Relaxed point defects in Bi2ZnO5 (Pbca)

Each is one defect in a periodic cell, named by the atoms that it adds and removes. Nearby atoms may have rearranged, and its site needn't be the most stable one. Unless it was free, the lattice is the bulk crystal's, which may come from another functional.

One O vacancy (Bi32O79Zn16, charge +1, atomic moments summing to 0.9 μB), loosely relaxed in r2SCAN:
127
Lattice="-11.0477 0 0 -5.5238 0 10.0738 0 16.0292 0" pbc="T T T"
O -4.551 13.808 0.037
O -3.692 5.727 0.092
O -10.067 13.809 0.079
O -0.993 7.141 0.184
O -6.27 7.515 0.235
O -7.256 15.185 0.152
O -1.734 15.185 0.161
Bi -7.654 1.009 1.185
Bi -2.129 1.013 1.189
Bi -0.644 9.024 1.172
Bi -8.928 12.056 1.302
Bi -3.315 12.056 1.327
Bi -10.455 3.964 1.378
Bi -4.885 3.979 1.365
Zn -7.99 6.278 1.399
Zn -11.332 14.409 1.433
Zn -5.808 14.405 1.401
Zn -2.458 6.355 1.458
Bi -6.483 9.197 1.488
O -8.473 2.817 1.933
O -2.921 2.833 1.924
O -10.873 10.845 1.916
O -5.279 10.889 1.863
O -11.508 0.149 2.245
O -5.998 0.135 2.248
O -6.545 5.238 2.246
O -2.399 8.2 2.151
O -7.254 13.236 2.247
O -12.08 5.219 2.288
O -7.952 7.962 2.318
O -1.704 13.279 2.285
O -8.752 0.136 2.787
O -3.229 0.15 2.791
O -9.331 5.21 2.778
O -3.809 5.228 2.814
O -5.142 8.247 2.849
O -7.9 10.556 2.849
O -9.976 13.2 2.817
O -4.472 13.272 2.764
O -10.692 8.172 2.861
O -11.224 2.814 3.105
O -5.713 2.815 3.103
O -2.577 10.858 3.072
Zn -10.77 6.347 3.627
Zn -5.262 6.408 3.61
Zn -8.558 14.397 3.621
Zn -3.031 14.414 3.632
Bi -7.672 3.977 3.67
Bi -2.158 3.983 3.703
Bi -11.673 11.987 3.686
Bi -6.081 12.057 3.66
Bi -4.902 1.003 3.845
Bi -3.398 9.053 3.838
Bi -10.41 1.003 3.851
Bi -8.982 8.971 3.897
O -9.361 7.152 4.945
O -3.819 7.205 4.873
O -10 15.179 4.89
O -4.494 15.182 4.883
O -12.052 5.761 4.979
O -6.529 5.789 4.997
O -12.827 13.8 4.999
O -7.3 13.784 4.992
O -9.254 2.235 5.082
O -3.729 2.223 5.06
O -10.069 10.302 5.073
O -4.559 10.3 5.056
O -12.07 0.835 5.175
O -6.555 0.839 5.186
O -12.804 8.88 5.171
O -7.304 8.869 5.209
Bi -13.209 7.003 6.196
Bi -11.658 15.028 6.217
Bi -6.142 15.031 6.22
Bi -7.662 7.015 6.255
Zn -13.534 1.615 6.433
Bi -10.469 3.996 6.411
Bi -4.922 4.036 6.37
Zn -11.334 9.637 6.448
Zn -5.778 9.647 6.417
Bi -14.387 12.044 6.4
Bi -8.911 12.111 6.41
Zn -8.001 1.636 6.455
O -14.014 5.183 6.96
O -10.869 13.202 6.979
O -5.314 13.223 6.967
O -8.595 5.313 7.125
O -11.517 7.83 7.213
O -7.189 10.867 7.226
O -12.096 2.74 7.292
O -6.585 2.809 7.275
O -6.014 7.919 7.325
O -12.746 10.802 7.3
O -13.346 15.863 7.259
O -7.818 15.881 7.272
O -14.877 2.751 7.761
O -9.325 2.785 7.816
O -14.273 7.868 7.831
O -4.471 10.798 7.797
O -10.574 15.885 7.828
O -5.062 15.871 7.844
O -8.742 7.951 7.896
O -9.98 10.763 7.85
O -5.718 5.213 8.117
O -11.305 5.116 8.177
O -13.643 13.184 8.188
O -8.093 13.216 8.153
Zn -8.363 9.728 8.44
Zn -5.246 1.629 8.636
Zn -14.091 9.648 8.635
Zn -10.764 1.631 8.659
Bi -13.25 3.973 8.705
Bi -7.673 4.02 8.738
Bi -11.65 12.041 8.731
Bi -6.087 12.078 8.679
Bi -10.392 6.888 8.818
Bi -4.884 7.007 8.892
Bi -14.424 15.03 8.888
Bi -8.904 15.04 8.894
O -14.818 0.857 9.902
O -9.302 0.857 9.92
O -15.532 8.864 9.941
O -12.005 2.229 10.038
O -6.477 2.22 10.022
O -7.388 10.231 10.022
O -12.841 10.282 9.99
O -14.694 5.773 10.053

One interstitial Bi atom (Bi33O80Zn16, charge +1), loosely relaxed in r2SCAN:
129
Lattice="-11.0477 0 0 -5.5238 0 10.0738 0 16.0292 0" pbc="T T T"
O -0.888 2.218 0.023
O -1.318 7.353 0.027
O -7.446 10.097 0.009
O -10.056 13.804 0.089
O -4.569 13.817 0.073
O -7.231 15.187 0.135
O -6.481 7.194 0.224
O -1.723 15.15 0.169
O -3.656 5.455 0.275
O -9.668 6.35 0.387
Bi -7.656 5.59 0.993
Zn -9.197 8.156 1.067
Bi -7.613 1.01 1.168
Bi -2.087 0.961 1.217
Bi -6.045 9.042 1.19
Bi -0.983 9.167 1.255
Bi -8.905 12.018 1.326
Bi -3.433 12.055 1.294
Bi -10.465 3.855 1.385
Zn -11.344 14.345 1.442
Zn -5.833 14.384 1.441
Bi -4.665 3.861 1.516
Zn -2.377 6.244 1.452
O -10.896 10.864 1.86
O -5.392 10.902 1.92
O -8.336 2.838 1.965
O -2.783 2.767 2.053
O -5.946 0.151 2.206
O -11.474 0.098 2.253
O -11.959 5.164 2.297
O -7.762 8.18 2.294
O -1.765 13.219 2.26
O -7.275 13.265 2.266
O -2.237 7.914 2.42
O -6.302 5.185 2.593
O -10.52 8.224 2.616
O -9.164 5.165 2.745
O -8.704 0.114 2.776
O -3.226 0.077 2.777
O -5.044 8.126 2.837
O -2.425 10.54 2.753
O -10.042 13.216 2.788
O -4.493 13.221 2.829
O -3.677 5.094 3.025
O -11.107 2.754 3.094
O -8.172 10.889 3.115
O -5.742 2.738 3.252
Zn -10.717 6.398 3.512
Bi -11.67 11.963 3.636
Zn -8.552 14.353 3.591
Zn -3.018 14.353 3.634
Bi -6.159 12.01 3.704
Zn -5.159 6.346 3.768
Bi -10.356 0.924 3.859
Bi -4.874 0.94 3.866
Bi -7.651 3.828 3.86
Bi -13.064 3.964 3.861
Bi -3.393 8.984 3.876
Bi -8.924 9.105 3.912
O -9.346 7.209 4.798
O -12.003 5.843 4.918
O -9.951 15.125 4.922
O -4.454 15.156 4.92
O -3.653 2.217 4.973
O -3.855 7.21 5.006
O -4.539 10.353 4.96
O -12.784 13.763 4.982
O -7.305 13.793 4.996
O -12.057 0.75 5.121
O -9.189 2.174 5.061
O -6.513 5.751 5.131
O -7.223 8.886 5.093
O -10.148 10.268 5.109
O -6.513 0.805 5.226
O -12.847 8.885 5.233
Bi -7.71 7.061 6.168
Bi -11.641 14.985 6.226
Bi -6.137 14.995 6.233
Zn -13.556 1.481 6.344
Bi -4.932 3.957 6.327
Bi -13.196 6.969 6.255
Zn -5.838 9.746 6.337
Bi -14.392 12.06 6.394
Bi -8.949 12.099 6.41
Zn -8.011 1.589 6.496
Bi -10.454 4.048 6.452
Zn -11.351 9.581 6.504
O -13.972 5.025 6.742
O -5.323 13.179 6.927
O -8.576 5.324 7.123
O -5.981 7.938 7.115
O -10.914 13.198 7.063
O -12.082 2.598 7.175
O -7.263 10.863 7.219
O -13.348 15.792 7.246
O -6.583 2.748 7.302
O -11.593 7.81 7.295
O -12.803 10.762 7.344
O -7.798 15.854 7.304
O -14.904 2.591 7.631
O -8.757 8.081 7.601
O -4.507 10.748 7.704
O -9.32 2.779 7.809
O -10.067 10.821 7.797
O -10.549 15.876 7.829
O -5.069 15.821 7.877
O -14.317 7.711 7.976
O -11.399 5.003 8.144
O -5.627 5.154 8.161
O -13.671 13.152 8.202
O -8.12 13.191 8.177
Bi -13.23 3.78 8.512
Zn -14.11 9.61 8.538
Zn -5.268 1.589 8.636
Zn -8.636 9.706 8.604
Zn -10.717 1.614 8.655
Bi -7.664 4.012 8.719
Bi -6.119 12.016 8.667
Bi -5.163 7.105 8.799
Bi -11.708 12 8.757
Bi -10.237 6.883 8.857
Bi -14.425 15.01 8.911
Bi -8.903 15.018 8.911
O -14.79 0.874 9.903
O -9.246 0.872 9.92
O -12.022 2.236 9.948
O -15.818 9.031 9.858
O -9.94 8.88 9.989
O -7.435 10.392 9.954

One interstitial Bi atom (Bi33O80Zn16, charge +3), loosely relaxed in r2SCAN:
129
Lattice="-11.0477 0 0 -5.5238 0 10.0738 0 16.0292 0" pbc="T T T"
O -3.703 5.675 0.04
O -1.406 7.411 0.049
O -0.864 2.252 0.075
O -7.693 9.742 0.134
O -10.064 13.779 0.082
O -4.577 13.789 0.053
O -6.358 7.062 0.186
O -7.232 15.156 0.158
O -1.716 15.15 0.184
O -9.68 6.529 0.378
Zn -9.104 8.498 0.909
Bi -7.592 0.975 1.205
Bi -2.081 0.963 1.232
Bi -6.023 8.954 1.19
Bi -7.805 5.864 1.334
Bi -1.001 9.192 1.262
Bi -8.919 12.029 1.302
Bi -3.406 12.054 1.293
Bi -10.445 3.822 1.438
Zn -2.431 6.287 1.413
Zn -11.34 14.342 1.442
Bi -4.737 3.834 1.466
Zn -5.824 14.351 1.456
O -5.4 10.852 1.792
O -10.913 10.892 1.856
O -8.335 2.796 2.014
O -2.845 2.76 2.051
O -11.478 0.079 2.278
O -5.942 0.097 2.257
O -11.986 5.168 2.258
O -7.743 7.888 2.258
O -7.279 13.212 2.262
O -1.758 13.221 2.289
O -2.143 7.892 2.505
O -10.437 8.252 2.547
O -6.256 5.082 2.603
O -8.699 0.096 2.815
O -3.195 0.073 2.809
O -3.646 5.17 2.842
O -4.981 8.083 2.799
O -2.426 10.524 2.786
O -10.002 13.191 2.803
O -4.505 13.184 2.844
O -9.254 5.075 2.967
O -8.12 10.696 2.962
O -11.172 2.728 3.104
O -5.652 2.689 3.137
Zn -10.773 6.428 3.504
Zn -8.534 14.341 3.637
Zn -3.017 14.335 3.645
Bi -6.159 11.948 3.654
Bi -11.647 11.972 3.654
Bi -13.1 3.992 3.796
Zn -5.116 6.306 3.756
Bi -10.364 0.908 3.877
Bi -4.829 0.921 3.895
Bi -7.593 3.711 3.882
Bi -3.351 8.956 3.901
Bi -8.958 9.057 3.911
O -12.016 5.856 4.946
O -9.416 7.212 4.858
O -4.544 10.31 4.926
O -9.976 15.11 4.936
O -3.824 7.171 4.994
O -7.243 13.748 4.984
O -12.773 13.781 5.019
O -4.419 15.135 4.952
O -9.176 2.177 5.057
O -3.703 2.23 5.089
O -6.492 5.72 5.084
O -7.252 8.822 5.087
O -10.119 10.283 5.098
O -12.023 0.829 5.2
O -6.505 0.802 5.214
O -12.82 8.861 5.312
Bi -7.717 6.979 6.142
Bi -6.116 14.986 6.242
Bi -13.183 6.962 6.3
Zn -5.826 9.708 6.309
Bi -11.653 15.025 6.259
Zn -13.519 1.574 6.436
Bi -10.415 4.005 6.384
Bi -4.897 3.992 6.431
Bi -14.405 12.112 6.368
Bi -8.896 12.094 6.433
Zn -7.982 1.571 6.503
Zn -11.325 9.641 6.51
O -13.929 5.068 6.883
O -8.537 5.23 7.043
O -5.314 13.178 6.976
O -6.061 7.921 7.114
O -10.871 13.23 7.093
O -7.262 10.788 7.239
O -12.058 2.725 7.288
O -6.541 2.735 7.339
O -12.775 10.806 7.34
O -7.803 15.819 7.281
O -13.327 15.861 7.3
O -11.574 7.884 7.406
O -4.486 10.747 7.64
O -8.78 7.913 7.711
O -14.829 2.714 7.806
O -9.303 2.757 7.784
O -10.048 10.824 7.805
O -14.362 7.749 7.931
O -10.539 15.889 7.853
O -5.054 15.858 7.88
O -11.243 5.163 8.082
O -5.685 5.191 8.219
O -13.643 13.193 8.161
O -8.085 13.165 8.209
Zn -14.059 9.626 8.383
Zn -8.622 9.662 8.576
Zn -10.71 1.624 8.68
Zn -5.223 1.611 8.693
Bi -13.173 3.901 8.653
Bi -7.67 3.986 8.726
Bi -6.092 11.946 8.683
Bi -11.664 12.089 8.729
Bi -10.303 6.915 8.823
Bi -5.236 7.16 8.83
Bi -14.428 15.023 8.923
Bi -8.885 15.012 8.917
O -15.995 9.15 9.769
O -9.229 0.877 9.925
O -9.96 8.787 9.891
O -14.791 0.855 9.96
O -11.992 2.243 10.018
O -7.558 10.409 10.013

One interstitial Bi atom (Bi33O80Zn16, charge +5), loosely relaxed in r2SCAN:
129
Lattice="-11.0477 0 0 -5.5238 0 10.0738 0 16.0292 0" pbc="T T T"
O -3.626 5.779 0.003
O -6.499 7.096 0.095
O -7.305 15.184 0.127
O -1.77 15.23 0.09
O -0.912 7.112 0.2
Bi -0.581 9.012 1.046
Bi -7.714 1.024 1.141
Bi -2.234 1.041 1.149
Bi -6.097 8.969 1.064
Zn -11.274 14.526 1.147
Bi -10.507 4.015 1.291
Bi -4.93 4.074 1.34
Zn -5.764 14.403 1.29
Zn -7.937 6.336 1.398
Bi -8.865 11.866 1.373
Zn -2.482 6.444 1.463
Bi -3.136 12.066 1.516
O -8.478 2.912 1.79
O -2.961 2.938 1.781
O -10.913 10.763 1.999
O -7.865 8.186 2.076
O -5.088 10.541 2.146
O -7.119 13.1 2.088
O -11.611 0.154 2.187
O -2.274 8.272 2.221
O -6.132 0.053 2.284
O -12.086 5.288 2.287
O -1.619 13.507 2.342
O -6.575 5.287 2.418
O -9.77 13.561 2.45
O -5.074 7.887 2.586
O -9.367 5.246 2.672
O -3.777 5.242 2.749
O -8.783 0.299 2.845
O -4.434 13.297 2.754
O -3.289 0.373 2.879
O -11.248 2.828 3.024
O -5.824 2.805 2.974
O -10.633 8.321 3.073
O -8.144 10.815 3.257
O -2.581 10.854 3.263
Zn -8.218 14.539 3.292
Bi -7.798 3.933 3.6
Bi -2.145 3.991 3.619
Zn -10.734 6.354 3.63
Zn -3.164 14.581 3.609
Zn -5.221 6.246 3.697
Bi -3.697 9.06 3.665
Bi -6.062 12.028 3.664
Bi -10.571 0.992 3.818
Bi -5.072 1.078 3.85
Bi -8.571 8.821 3.915
Bi -11.27 13.16 3.926
Bi -11.584 10.089 4.105
O -10.403 15.009 4.736
O -8.96 6.883 4.756
O -7.306 13.83 4.842
O -3.94 7.258 4.863
O -4.524 15.345 4.921
O -12.069 5.79 4.967
O -13.028 13.977 5.05
O -9.428 2.149 5.116
O -6.873 8.509 5.101
O -13.025 8.864 5.1
O -4.641 10.278 5.062
O -6.693 0.831 5.155
O -12.213 0.87 5.185
O -4.03 2.52 5.204
O -6.107 5.37 5.299
O -9.75 9.793 5.428
Bi -13.285 7.006 6.127
Bi -6.205 14.998 6.199
Bi -7.509 6.839 6.342
Bi -14.355 11.972 6.31
Zn -8.066 1.642 6.419
Zn -13.617 1.781 6.371
Bi -10.465 3.988 6.352
Bi -8.818 12.043 6.365
Bi -11.882 15.125 6.395
Zn -5.748 9.586 6.491
Bi -4.96 4.006 6.575
O -5.314 13.145 6.784
O -14.179 5.147 6.874
O -10.894 13.283 6.891
O -8.468 5.145 7.029
Zn -11.021 9.566 7.06
O -12.128 2.819 7.22
O -6.59 2.813 7.23
O -11.492 7.726 7.164
O -7.223 10.751 7.193
O -7.87 15.906 7.222
O -12.644 10.765 7.296
O -13.416 0.119 7.396
O -5.947 7.849 7.396
O -8.747 7.869 7.725
O -9.334 2.759 7.796
O -14.202 7.856 7.825
O -4.393 10.796 7.798
O -5.134 15.834 7.82
O -10.583 15.937 7.793
O -14.909 2.783 7.935
O -9.902 10.951 7.933
O -13.493 13.429 7.861
O -7.989 13.29 7.962
O -11.196 5.094 8.17
O -5.75 5.187 8.195
Zn -10.783 1.646 8.645
Zn -8.474 9.625 8.612
Zn -13.998 9.669 8.627
Bi -6.073 12.06 8.602
Zn -5.299 1.552 8.674
Bi -13.161 3.99 8.738
Bi -11.64 12.21 8.68
Bi -7.747 3.973 8.786
Bi -10.378 6.918 8.813
Bi -14.475 15.026 8.846
Bi -8.911 15.017 8.821
Bi -15.826 6.969 8.912
O -10.047 8.845 9.723
O -9.419 0.78 9.937
O -12.091 2.246 9.943
O -6.587 2.204 9.942
O -15.419 8.823 9.933
O -15.65 13.666 9.881
O -14.961 0.757 9.985
O -7.243 10.255 9.951
O -10.045 13.74 10.012
O -14.662 5.707 10.056
O -12.785 10.308 10.062

One interstitial Bi atom (Bi33O80Zn16, charge -1), loosely relaxed in r2SCAN:
129
Lattice="-11.0477 0 0 -5.5238 0 10.0738 0 16.0292 0" pbc="T T T"
O -0.904 2.216 0.028
O -10.074 13.811 0.105
O -4.58 13.823 0.065
O -6.294 7.181 0.151
O -7.247 15.165 0.158
O -1.736 15.151 0.18
O -3.671 5.324 0.303
O -9.846 6.425 0.516
Bi -7.71 5.9 1.134
Zn -9.378 8.354 1.087
Bi -6.009 9.016 1.146
Bi -1.171 9.215 1.146
Bi -7.622 1.006 1.175
Bi -2.09 0.964 1.231
Bi -8.947 12.013 1.306
Bi -3.459 12.038 1.29
Bi -10.43 3.907 1.415
Zn -2.382 6.21 1.399
Bi -4.712 3.828 1.545
Zn -11.363 14.338 1.456
Zn -5.829 14.372 1.472
O -10.866 10.95 1.781
O -5.438 10.901 1.888
O -8.328 2.832 1.988
O -2.812 2.735 2.098
O -7.803 7.977 2.126
O -5.943 0.163 2.21
O -11.492 0.08 2.288
O -11.995 5.142 2.303
O -1.779 13.2 2.264
O -7.276 13.255 2.302
O -6.325 5.164 2.603
O -2.264 7.733 2.553
O -10.494 8.302 2.733
O -2.474 10.505 2.739
O -3.238 0.047 2.769
O -8.704 0.121 2.796
O -9.25 5.138 2.846
O -5.099 8.099 2.841
O -10.02 13.233 2.807
O -4.526 13.22 2.859
O -8.144 10.757 3.019
O -11.104 2.739 3.087
O -3.737 5.01 3.101
O -5.752 2.727 3.34
Zn -10.764 6.454 3.515
Bi -11.642 11.901 3.563
Zn -3.026 14.332 3.644
Zn -8.548 14.358 3.601
Bi -6.178 11.973 3.695
Zn -5.15 6.312 3.803
Bi -10.356 0.932 3.879
Bi -4.857 0.935 3.888
Bi -7.665 3.841 3.876
Bi -13.062 3.954 3.878
Bi -3.379 8.885 3.866
Bi -8.924 9.048 3.947
O -9.29 7.136 4.815
O -11.974 5.838 4.946
O -4.497 10.316 4.902
O -9.956 15.133 4.943
O -4.439 15.167 4.935
O -3.628 2.186 5.017
O -7.137 8.826 4.982
O -12.777 13.77 4.991
O -7.316 13.792 5.009
O -9.187 2.167 5.097
O -3.869 7.174 5.074
O -10.1 10.278 5.123
O -12.052 0.781 5.156
O -6.519 0.79 5.23
O -6.505 5.716 5.161
O -12.847 8.862 5.269
Bi -7.674 7.073 6.179
Bi -11.656 14.997 6.238
Bi -6.139 14.994 6.238
Bi -4.882 3.94 6.326
Bi -13.164 6.955 6.291
Zn -5.811 9.739 6.276
Bi -14.375 12.031 6.345
Zn -13.517 1.528 6.42
Bi -8.975 12.142 6.367
Zn -7.983 1.618 6.531
Bi -10.426 4.072 6.479
Zn -11.308 9.568 6.51
O -13.89 4.977 6.718
O -5.263 13.202 6.85
O -5.966 7.95 7.099
O -7.234 10.939 7.056
O -10.933 13.242 7.122
O -12.037 2.655 7.224
O -8.535 5.374 7.188
O -6.541 2.75 7.315
O -11.562 7.815 7.333
O -12.802 10.746 7.344
O -13.338 15.814 7.285
O -7.779 15.884 7.334
O -8.832 8.275 7.388
O -4.501 10.724 7.616
O -14.839 2.619 7.696
O -10.097 10.877 7.778
O -10.536 15.918 7.815
O -9.273 2.828 7.858
O -5.064 15.833 7.883
O -14.29 7.598 8.019
O -11.342 5.065 8.147
O -8.099 13.238 8.116
O -5.486 5.093 8.155
O -13.697 13.145 8.183
Zn -14.13 9.541 8.488
Zn -8.652 9.772 8.543
Bi -13.18 3.868 8.553
Bi -6.13 12.009 8.606
Zn -10.699 1.648 8.665
Zn -5.245 1.612 8.654
Bi -7.595 4.064 8.768
Bi -10.098 6.901 8.833
Bi -5.212 7.071 8.812
Bi -11.745 11.999 8.764
Bi -14.436 15.001 8.92
Bi -8.912 15.027 8.907
O -15.834 9.032 9.677
O -7.054 7.098 9.784
O -7.533 10.67 9.793
O -14.815 0.85 9.94
O -9.261 0.872 9.938
O -12.051 2.227 9.935
O -9.814 8.95 10.049
O -12.988 10.01 10.064

One interstitial Bi atom (Bi33O80Zn16, charge -3), loosely relaxed in r2SCAN:
129
Lattice="-11.0477 0 0 -5.5238 0 10.0738 0 16.0292 0" pbc="T T T"
O -4.511 13.757 0.04
O -7.17 15.156 0.082
O -6.508 7.317 0.151
O -9.991 13.768 0.15
O -1.733 15.114 0.151
O -3.796 5.444 0.381
O -9.344 6.085 0.409
Bi -7.255 5.391 0.553
Bi -7.539 1.144 1.146
Bi -2.065 0.939 1.206
Bi -6.019 9.082 1.205
Bi -0.965 9.184 1.206
Zn -9.196 7.813 1.273
Bi -3.415 12.004 1.343
Bi -8.889 12.038 1.421
Zn -11.332 14.335 1.423
Zn -5.816 14.327 1.379
Bi -10.494 4.055 1.465
Zn -2.462 6.251 1.46
Bi -4.66 3.774 1.576
O -8.337 3.325 1.721
O -10.763 10.898 1.931
O -2.756 2.792 1.997
O -5.437 10.925 1.996
O -11.445 0.091 2.203
O -1.729 13.187 2.242
O -7.755 8.43 2.305
O -7.237 13.307 2.34
O -5.918 16.004 2.283
O -12.138 5.216 2.398
O -6.525 5.362 2.541
O -2.231 7.791 2.562
O -3.172 0.094 2.779
O -5.046 8.101 2.816
O -10.437 8.225 2.756
O -2.427 10.549 2.833
O -10.015 13.303 2.826
O -8.733 0.265 2.893
O -4.447 13.228 2.858
O -11.174 2.711 3.056
O -9.546 5.171 3.057
O -5.915 2.643 3.158
O -3.881 4.945 3.201
O -8.193 11.039 3.356
Bi -11.619 11.96 3.627
Zn -3.006 14.375 3.641
Zn -8.537 14.476 3.587
Bi -7.815 4.019 3.74
Zn -10.839 6.526 3.675
Bi -4.933 0.895 3.806
Zn -5.232 6.365 3.778
Bi -6.137 12.08 3.794
Bi -10.413 0.934 3.893
Bi -13.096 3.934 3.903
Bi -3.37 8.914 3.877
Bi -8.893 9.149 3.976
O -3.684 2.213 4.807
O -9.307 7.267 4.928
O -12.172 0.639 5.027
O -11.976 5.789 5.041
O -4.507 10.281 4.971
O -12.824 13.73 5.001
O -7.353 13.84 5.009
O -9.982 15.133 4.996
O -4.415 15.212 4.964
O -3.895 7.199 5.053
O -7.144 8.878 5.108
O -9.339 2.216 5.161
O -6.548 5.763 5.167
O -10.164 10.268 5.168
O -6.505 0.816 5.257
O -12.839 8.821 5.271
Zn -13.638 1.385 6.185
Bi -5.02 3.89 6.175
Bi -7.675 7.12 6.249
Bi -11.672 14.96 6.242
Bi -6.134 14.993 6.238
Bi -13.202 6.919 6.281
Zn -8.029 1.622 6.444
Zn -5.787 9.715 6.376
Bi -14.362 11.977 6.367
Bi -8.975 12.124 6.354
Bi -10.441 4.126 6.463
O -14.067 4.952 6.529
Zn -11.344 9.567 6.545
O -5.293 13.107 6.702
O -12.131 2.681 6.851
O -7.228 10.934 7.105
O -10.931 13.205 7.086
O -5.948 7.921 7.227
O -13.349 15.799 7.241
O -6.668 2.808 7.262
O -8.547 5.471 7.295
O -11.569 7.804 7.303
O -7.779 15.934 7.337
O -14.998 2.418 7.422
O -12.783 10.719 7.369
O -8.752 8.25 7.603
O -4.486 10.688 7.734
O -10.061 10.885 7.827
O -10.551 15.905 7.82
O -9.322 2.895 7.894
O -5.106 15.669 7.936
O -14.239 7.584 8.005
O -8.07 13.271 8.042
O -5.456 5.009 8.117
O -11.548 5.101 8.087
O -13.699 13.125 8.155
Bi -13.332 3.629 8.286
Zn -5.262 1.492 8.617
Zn -14.107 9.522 8.624
Zn -8.601 9.842 8.632
Bi -6.116 12.079 8.594
Zn -10.625 1.634 8.66
Bi -7.598 4.029 8.786
Bi -5.067 6.94 8.83
Bi -10.171 6.965 8.823
Bi -11.741 11.993 8.793
Bi -8.903 15.021 8.886
Bi -14.369 14.989 8.952
O -11.994 2.418 9.682
O -14.788 0.847 9.813
O -7.373 10.661 9.839
O -6.517 2.138 9.947
O -15.604 8.769 9.888
O -9.294 0.823 9.982
O -6.747 6.937 10.016
O -12.839 10.142 10.007
O -9.844 8.948 10.068

One interstitial Bi atom (Bi33O80Zn16, charge +4, atomic moments summing to 0.9 μB), loosely relaxed in r2SCAN:
129
Lattice="-11.0477 0 0 -5.5238 0 10.0738 0 16.0292 0" pbc="T T T"
O -3.698 5.664 0.032
O -0.859 2.257 0.084
O -1.355 7.365 0.071
O -7.685 9.747 0.129
O -10.065 13.779 0.084
O -4.572 13.792 0.062
O -6.39 7.04 0.185
O -7.232 15.155 0.158
O -1.712 15.154 0.182
O -9.64 6.57 0.428
Zn -9.117 8.58 0.931
Bi -7.601 0.968 1.199
Bi -2.084 0.955 1.234
Bi -6.027 8.962 1.196
Bi -1.016 9.193 1.274
Bi -8.924 12.049 1.301
Bi -3.406 12.064 1.293
Bi -10.475 3.791 1.404
Bi -4.725 3.806 1.435
Bi -7.833 5.931 1.359
Zn -2.437 6.27 1.412
Zn -11.341 14.345 1.444
Zn -5.822 14.361 1.462
O -10.922 10.897 1.841
O -5.394 10.852 1.786
O -8.343 2.801 1.985
O -2.837 2.765 2.042
O -5.933 0.121 2.248
O -11.472 0.091 2.275
O -11.989 5.159 2.257
O -7.753 7.902 2.263
O -7.28 13.218 2.263
O -1.762 13.23 2.291
O -6.298 5.094 2.522
O -2.16 7.878 2.498
O -10.447 8.27 2.553
O -8.692 0.104 2.823
O -3.191 0.086 2.824
O -3.677 5.157 2.83
O -4.994 8.073 2.795
O -2.426 10.512 2.787
O -10.003 13.197 2.806
O -4.51 13.185 2.848
O -9.223 5.121 2.896
O -8.125 10.676 2.947
O -11.151 2.752 3.123
O -5.645 2.722 3.151
Zn -10.795 6.442 3.484
Zn -8.531 14.343 3.643
Zn -5.12 6.291 3.738
Bi -11.651 11.978 3.652
Bi -6.162 11.954 3.654
Zn -3.021 14.338 3.651
Bi -13.106 3.991 3.796
Bi -10.361 0.908 3.88
Bi -4.832 0.929 3.904
Bi -7.602 3.684 3.855
Bi -3.361 8.951 3.904
Bi -8.982 9.072 3.934
O -9.427 7.205 4.847
O -12.016 5.846 4.938
O -4.555 10.301 4.926
O -9.971 15.114 4.939
O -6.497 5.699 5.041
O -3.823 7.153 4.986
O -7.235 13.746 4.983
O -12.77 13.783 5.019
O -4.419 15.141 4.956
O -9.155 2.184 5.05
O -3.71 2.237 5.109
O -7.263 8.818 5.087
O -10.14 10.294 5.113
O -12.011 0.839 5.21
O -6.507 0.805 5.212
O -12.825 8.853 5.318
Bi -7.715 6.966 6.12
Bi -6.114 14.984 6.246
Bi -13.182 6.957 6.293
Zn -5.834 9.703 6.311
Bi -11.65 15.023 6.263
Zn -13.516 1.574 6.442
Bi -10.413 3.986 6.377
Bi -4.872 3.997 6.445
Bi -14.409 12.115 6.37
Bi -8.897 12.094 6.444
Zn -7.967 1.571 6.506
Zn -11.337 9.642 6.528
O -13.91 5.08 6.925
O -8.518 5.21 7.014
O -5.315 13.177 6.99
O -6.056 7.902 7.095
O -10.865 13.229 7.096
O -7.267 10.773 7.249
O -12.059 2.727 7.298
O -6.519 2.741 7.34
O -12.778 10.811 7.343
O -7.799 15.817 7.282
O -13.321 15.864 7.304
O -11.575 7.868 7.406
O -4.488 10.743 7.638
O -8.769 7.884 7.717
O -14.81 2.734 7.839
O -9.291 2.749 7.777
O -10.051 10.817 7.812
O -14.355 7.751 7.943
O -10.535 15.886 7.856
O -5.047 15.866 7.874
O -11.222 5.133 8.099
O -13.644 13.193 8.161
O -8.083 13.158 8.219
O -5.657 5.197 8.255
Zn -14.053 9.635 8.376
Zn -8.63 9.647 8.562
Zn -10.705 1.619 8.677
Zn -5.216 1.612 8.696
Bi -13.146 3.901 8.685
Bi -7.664 3.988 8.716
Bi -6.093 11.939 8.684
Bi -11.665 12.094 8.732
Bi -10.305 6.896 8.816
Bi -5.216 7.172 8.82
Bi -14.429 15.02 8.917
Bi -8.883 15.009 8.915
O -16.01 9.148 9.761
O -9.228 0.88 9.927
O -9.987 8.756 9.88
O -14.799 0.847 9.963
O -11.995 2.243 10.01
O -7.592 10.38 10.02
